Relaxed structures: NaMnH3

Biaxial strain was applied to NaMnH3 in the (111) plane. Positive strain is tensile. The atoms and the rest of the lattice relaxed, so that the only stress is the imposed one.

NaMnH3 (Pm-3m), -1.5% biaxial strain in the (111) plane, spin-polarized, not the ground state, relaxed in PBEsol (VASP):
{"group": "R-3m", "cell": {"a": 5.144, "c": 6.454}, "sites": [["H", "9e", 0, 0.5, 0], ["Mn", "3b", 0, 0, 0.5], ["Na", "3a", 0, 0, 0]]}

NaMnH3 (Pm-3m), -0.75% biaxial strain in the (111) plane, spin-polarized, not the ground state, relaxed in PBEsol (VASP):
{"group": "R-3m", "cell": {"a": 5.183, "c": 6.425}, "sites": [["H", "9e", 0, 0.5, 0], ["Mn", "3b", 0, 0, 0.5], ["Na", "3a", 0, 0, 0]]}

NaMnH3 (Pm-3m), +0.75% biaxial strain in the (111) plane, spin-polarized, not the ground state, relaxed in PBEsol (VASP):
{"group": "R-3m", "cell": {"a": 5.261, "c": 6.369}, "sites": [["H", "9e", 0, 0.5, 0], ["Mn", "3b", 0, 0, 0.5], ["Na", "3a", 0, 0, 0]]}

NaMnH3 (Pm-3m), +1.5% biaxial strain in the (111) plane, spin-polarized, not the ground state, relaxed in PBEsol (VASP):
{"group": "R-3m", "cell": {"a": 5.301, "c": 6.343}, "sites": [["H", "9e", 0, 0.5, 0], ["Mn", "3b", 0, 0, 0.5], ["Na", "3a", 0, 0, 0]]}

NaMnH3 (Pm-3m), +1.5% biaxial strain in the (111) plane, other dimensions held, spin-polarized, not the ground state, relaxed in PBEsol (VASP):
{"group": "R-3m", "cell": {"a": 5.301, "c": 6.396}, "sites": [["H", "9e", 0, 0.5, 0], ["Mn", "3b", 0, 0, 0.5], ["Na", "3a", 0, 0, 0]]}
